Relaxed structures: Pm-3m ScF3(100) on Fm-3m PbS(100)

2 cells of ScF3(100) on 2 of PbS(100), with [01-1] along [001]; the film is strained by +4.3% and +4.3% in the plane and −0.8% along its normal. The learned potential PET-MAD placed the film on the substrate, for up to three pairs of terminations. DFT then relaxed up to 6 Å on each side of the interface, with the rest of the substrate held and the rest of the film rigid, and the same atoms of each slab alone.

The interface (30 F, 16 Pb, 16 S and 10 Sc atoms), relaxed in r2SCAN+rVV10:
72
Lattice="4.2033 4.2033 0 -4.2033 4.2033 0 0 0 56" pbc="T T F"
Pb -2.097 2.104 6.828
Pb -2.097 6.307 6.828
S 0.006 0.008 6.875
S 0.006 4.211 6.875
S -2.096 2.099 9.605
Pb -4.201 4.201 9.649
Pb 0.003 4.201 9.649
S -2.096 6.302 9.605
S 0 0 12.758
Pb -2.102 2.102 12.758
Pb 2.102 2.102 12.758
S 0 4.203 12.758
Pb 0 0 15.73
S -2.102 2.102 15.73
S 2.102 2.102 15.73
Pb 0 4.203 15.73
S 0 0 18.703
Pb -2.102 2.102 18.703
Pb 2.102 2.102 18.703
S 0 4.203 18.703
Pb 0 0 21.675
S -2.102 2.102 21.675
S 2.102 2.102 21.675
Pb 0 4.203 21.675
Pb 2.092 2.167 24.559
S 0.098 4.146 24.629
Pb -2.083 2.098 24.671
S -0.05 8.294 24.71
S -1.916 2.14 27.35
Pb -0.144 0.162 27.726
Pb -0.264 4.348 27.66
S 1.855 2.866 28.508
F -2.044 4.037 29.412
F 1.999 5.502 31.003
F -0.111 7.601 31.027
Sc 1.986 3.339 31.16
Sc -2.198 3.39 31.202
F -0.08 3.381 31.198
F -2.212 5.552 31.487
F -2.213 3.368 33.193
F 2.054 3.56 33.157
Sc -2.175 3.478 35.174
F -0.074 3.478 35.174
Sc 2.028 3.478 35.174
F -2.175 5.58 35.174
F 2.028 5.58 35.174
F -0.074 7.682 35.174
F -2.175 3.478 37.174
F 2.028 3.478 37.174
Sc -2.175 3.478 39.174
F -0.074 3.478 39.174
Sc 2.028 3.478 39.174
F -2.175 5.58 39.174
F 2.028 5.58 39.174
F -0.074 7.682 39.174
F -2.175 3.478 41.173
F 2.028 3.478 41.173
Sc -2.175 3.478 43.173
F -0.074 3.478 43.173
Sc 2.028 3.478 43.173
F -2.175 5.58 43.173
F 2.028 5.58 43.173
F -0.074 7.682 43.173
F -2.177 3.486 45.163
F 2.026 3.483 45.176
Sc -2.178 3.475 47.092
F -0.144 3.476 47.248
F 2.025 5.651 47.24
F -0.003 7.679 47.246
Sc 2.026 3.476 47.311
F -2.178 5.508 47.258
F 2.026 3.513 49.132

The strained slab of Pm-3m ScF3(100) alone (30 F and 10 Sc atoms), relaxed in r2SCAN+rVV10:
40
Lattice="4.2033 4.2033 0 -4.2033 4.2033 0 0 0 33.6" pbc="T T F"
F -2.141 3.453 6.862
Sc -2.141 3.447 8.685
F 0.03 3.448 8.742
F 2.063 5.482 8.741
F -2.142 5.621 8.744
F -0.109 7.653 8.742
Sc 2.062 3.447 8.879
F -2.14 3.449 10.798
F 2.063 3.453 10.807
Sc -2.14 3.449 12.802
F -0.038 3.449 12.802
Sc 2.064 3.449 12.802
F -2.14 5.551 12.802
F 2.064 5.551 12.802
F -0.038 7.652 12.802
F -2.14 3.449 14.801
F 2.064 3.449 14.801
Sc -2.14 3.449 16.801
F -0.038 3.449 16.801
Sc 2.064 3.449 16.801
F -2.14 5.551 16.801
F 2.064 5.551 16.801
F -0.038 7.652 16.801
F -2.14 3.449 18.8
F 2.064 3.449 18.8
Sc -2.14 3.449 20.8
F -0.038 3.449 20.8
Sc 2.064 3.449 20.8
F -2.14 5.551 20.8
F 2.064 5.551 20.8
F -0.038 7.652 20.8
F -2.142 3.457 22.791
F 2.061 3.453 22.803
Sc -2.142 3.445 24.719
F -0.109 3.447 24.876
Sc 2.061 3.446 24.939
F -2.142 5.479 24.885
F 2.061 5.621 24.867
F 0.033 7.649 24.874
F 2.062 3.484 26.759
